Relaxed structures: K3PS4

In K3PS4, every K atom was replaced by Li or Cs. Each began in the structure of K3PS4, and the atoms and the lattice relaxed within its symmetry.

K3PS4 (I-43m), relaxed in AM05 (ABINIT):
{"group": "I-43m", "cell": {"a": 7.671}, "sites": [["K", "6b", 0, 0, 0.5], ["P", "2a", 0, 0, 0], ["S", "8c", 0.1556, 0.1556, 0.8444]]}

Li3PS4 (I-43m), unstable to distortion according to a learned potential, relaxed in PBEsol (VASP):
{"group": "I-43m", "cell": {"a": 6.484}, "sites": [["Li", "6b", 0, 0, 0.5], ["P", "2a", 0, 0, 0], ["S", "8c", 0.1826, 0.1826, 0.8174]]}

Li3PS4 (I-43m), unstable to distortion according to a learned potential, relaxed in AM05 (ABINIT):
{"group": "I-43m", "cell": {"a": 6.542}, "sites": [["Li", "6b", 0, 0, 0.5], ["P", "2a", 0, 0, 0], ["S", "8c", 0.1812, 0.1812, 0.8188]]}

Cs3PS4 (I-43m), unstable to distortion according to a learned potential, relaxed in AM05 (ABINIT):
{"group": "I-43m", "cell": {"a": 8.415}, "sites": [["Cs", "6b", 0, 0, 0.5], ["P", "2a", 0, 0, 0], ["S", "8c", 0.1418, 0.1418, 0.8582]]}
